Relaxed crystal structures

TlCu3Sc2S5 (Cmcm), relaxed in r2SCAN:
{"group": "Cmcm", "cell": {"a": 3.784, "b": 13.633, "c": 15.726}, "sites": [["Tl", "4c", 0, 0.4304, 0.25], ["Sc", "8f", 0, 0.3076, 0.594], ["Cu", "8f", 0, 0.0828, 0.5401], ["Cu", "4c", 0, 0.1443, 0.25], ["S", "8f", 0, 0.0652, 0.1134], ["S", "8f", 0, 0.3264, 0.0691], ["S", "4c", 0, 0.7411, 0.25]]}

Cs4Sc2S5 (P-1), relaxed in r2SCAN:
{"group": "P-1", "cell": {"a": 7.955, "b": 9.409, "c": 11.334, "alpha": 74.95, "beta": 94.13, "gamma": 97.66}, "sites": [["Cs", "2i", 0.7948, 0.0827, 0.3747], ["Cs", "2i", 0.6124, 0.3048, 0.0016], ["Cs", "2i", -0.0598, 0.6023, 0.2601], ["Cs", "2i", 0.4232, 0.6732, 0.4045], ["Sc", "2i", 0.1005, 0.0826, 0.1006], ["Sc", "2i", 0.281, 0.2752, 0.2931], ["S", "2i", 0.8083, 0.9583, 0.0894], ["S", "2i", 0.2715, 1.0087, 0.2887], ["S", "2i", 1.0984, 0.3376, 0.1029], ["S", "2i", 0.5557, 0.4124, 0.2662], ["S", "2i", 0.158, 0.308, 0.4682]]}

Ba3Sc2S6 (R-3c), relaxed in r2SCAN:
{"group": "R-3c", "cell": {"a": 12.102, "c": 13.451}, "sites": [["Ba", "18e", 0.379, 0, 0.25], ["Sc", "6a", 0, 0, 0.25], ["Sc", "6b", 0, 0, 0], ["S", "36f", 0.176, 0.0249, 0.1203]]}

Ba2PbSc2S6 (C2/c), relaxed in r2SCAN:
{"group": "C2/c", "cell": {"a": 11.208, "b": 11.949, "c": 8.279, "beta": 94.8}, "sites": [["Pb", "4e", 0, 0.1126, 0.25], ["Ba", "8f", 0.1909, 0.564, 0.8705], ["Sc", "4e", 0, 0.7463, 0.25], ["Sc", "4c", 0.25, 0.25, 0], ["S", "8f", 0.7776, 0.6851, 0.295], ["S", "8f", 0.8896, 0.916, 0.0918], ["S", "8f", 0.9459, 0.6481, 0.9713]]}

Ba2Sc2SnS6 (P-1), relaxed in r2SCAN:
{"group": "P-1", "cell": {"a": 8.374, "b": 8.18, "c": 8.358, "alpha": 91.5, "beta": 96.1, "gamma": 94.18}, "sites": [["Sn", "2i", 0.2135, 0.6412, 0.9385], ["Ba", "2i", 0.6275, 0.8765, 0.2477], ["Ba", "2i", 0.8722, 0.2537, 0.6041], ["Sc", "2i", 0.2468, 0.2515, 0.259], ["Sc", "1a", 0, 0, 0], ["Sc", "1h", 0.5, 0.5, 0.5], ["S", "2i", 0.2937, 0.9689, 0.0917], ["S", "2i", 0.0747, 0.3084, 0.964], ["S", "2i", 0.9756, 0.0851, 0.2919], ["S", "2i", 0.4792, 0.7972, 0.5919], ["S", "2i", 0.6205, 0.4595, 0.8001], ["S", "2i", 0.7906, 0.6039, 0.4701]]}

Ba2YbSc2S6 (C2/c), relaxed in r2SCAN:
{"group": "C2/c", "cell": {"a": 10.193, "b": 12.888, "c": 8.229, "beta": 91.22}, "sites": [["Yb", "4e", 0, 0.2052, 0.25], ["Ba", "8f", 0.2393, 0.5534, 0.8739], ["Sc", "4e", 0, 0.7251, 0.25], ["Sc", "4c", 0.25, 0.25, 0], ["S", "8f", 0.7609, 0.6862, 0.3018], ["S", "8f", 0.9323, 0.8815, 0.0625], ["S", "8f", 0.9417, 0.6275, 0.9568]]}

Ba2CaSc2S6 (C2/c), relaxed in r2SCAN:
{"group": "C2/c", "cell": {"a": 10.889, "b": 11.975, "c": 8.248, "beta": 93.3}, "sites": [["Ca", "4e", 0, 0.1273, 0.25], ["Ba", "8f", 0.1982, 0.5606, 0.8714], ["Sc", "4e", 0, 0.7471, 0.25], ["Sc", "4c", 0.25, 0.25, 0], ["S", "8f", 0.7683, 0.684, 0.2953], ["S", "8f", 0.8946, 0.9142, 0.0899], ["S", "8f", 0.9508, 0.6507, 0.9668]]}

TlBaLaSc2S6 (Cc), relaxed in r2SCAN:
{"group": "Cc", "cell": {"a": 11.298, "b": 12.021, "c": 8.045, "beta": 94.75}, "sites": [["Ba", "4a", 0, 0.1251, 0.25], ["Tl", "4a", 0.1941, 0.5549, 0.8822], ["La", "4a", 0.8218, 0.56, 0.6329], ["Sc", "4a", 0.0073, 0.7436, 0.2474], ["Sc", "4a", 0.2538, 0.245, 0.0067], ["S", "4a", 0.795, 0.6598, 0.2995], ["S", "4a", 0.2272, 0.7106, 0.1927], ["S", "4a", 0.8944, 0.9005, 0.1018], ["S", "4a", 0.1364, 0.9273, 0.4104], ["S", "4a", 0.9475, 0.6299, 0.9666], ["S", "4a", 0.0546, 0.6606, 0.5407]]}

TlBaLaSc2Se2S4 (Cc), relaxed in r2SCAN:
{"group": "Cc", "cell": {"a": 11.469, "b": 12.26, "c": 8.094, "beta": 94.7}, "sites": [["Ba", "4a", 0, 0.1357, 0.25], ["Tl", "4a", 0.1932, 0.5542, 0.8853], ["La", "4a", 0.8256, 0.5605, 0.6297], ["Sc", "4a", 0.0068, 0.7379, 0.2447], ["Sc", "4a", 0.253, 0.243, 0.0044], ["S", "4a", 0.7993, 0.6566, 0.2957], ["S", "4a", 0.2267, 0.7146, 0.1909], ["Se", "4a", 0.8903, 0.9059, 0.1056], ["Se", "4a", 0.1339, 0.933, 0.41], ["S", "4a", 0.9468, 0.6319, 0.9635], ["S", "4a", 0.0567, 0.66, 0.5362]]}

TlBaPrSc2Se2S4 (Cc), relaxed in r2SCAN:
{"group": "Cc", "cell": {"a": 11.456, "b": 12.13, "c": 8.101, "beta": 94.68}, "sites": [["Ba", "4a", 0, 0.1229, 0.25], ["Tl", "4a", 0.1936, 0.5457, 0.8628], ["Pr", "4a", 0.8176, 0.559, 0.6261], ["Sc", "4a", 0.0011, 0.7462, 0.2502], ["Sc", "4a", 0.2484, 0.2441, 0.0078], ["S", "4a", 0.7934, 0.6557, 0.293], ["Se", "4a", 0.2251, 0.7073, 0.1795], ["S", "4a", 0.8895, 0.899, 0.0997], ["S", "4a", 0.1339, 0.9264, 0.4052], ["Se", "4a", 0.949, 0.6251, 0.9577], ["S", "4a", 0.0499, 0.6652, 0.5387]]}

TlBaLaSc2Se2S4 (P-1), relaxed in r2SCAN:
{"group": "P-1", "cell": {"a": 8.179, "b": 8.303, "c": 8.27, "alpha": 90.94, "beta": 95.28, "gamma": 92.79}, "sites": [["Tl", "2i", 0.2462, 0.6344, 0.861], ["Ba", "2i", 0.6328, 0.8793, 0.2479], ["La", "2i", 0.8715, 0.2534, 0.6197], ["Sc", "2i", 0.2486, 0.2474, 0.2538], ["Sc", "1a", 0, 0, 0], ["Sc", "1h", 0.5, 0.5, 0.5], ["S", "2i", 0.2945, 0.9735, 0.1169], ["Se", "2i", 0.0833, 0.3031, 0.9469], ["S", "2i", 0.9799, 0.0778, 0.3112], ["S", "2i", 0.4595, 0.795, 0.574], ["Se", "2i", 0.6149, 0.4543, 0.8015], ["S", "2i", 0.8112, 0.5964, 0.4812]]}

TlBaLaSc2Se2S4 (Cmmm), relaxed in r2SCAN:
{"group": "Cmmm", "cell": {"a": 25.521, "b": 6.888, "c": 6.88}, "sites": [["La", "2a", 0, 0, 0], ["La", "2c", 0.5, 0, 0.5], ["Ba", "4g", 0.1777, 0, 0], ["Tl", "4h", 0.3162, 0, 0.5], ["Sc", "4g", 0.4035, 0, 0], ["Sc", "4h", 0.0959, 0, 0.5], ["Se", "4g", 0.3051, 0, 0], ["Se", "4h", 0.1933, 0, 0.5], ["S", "16r", 0.0693, 0.2483, 0.2473]]}
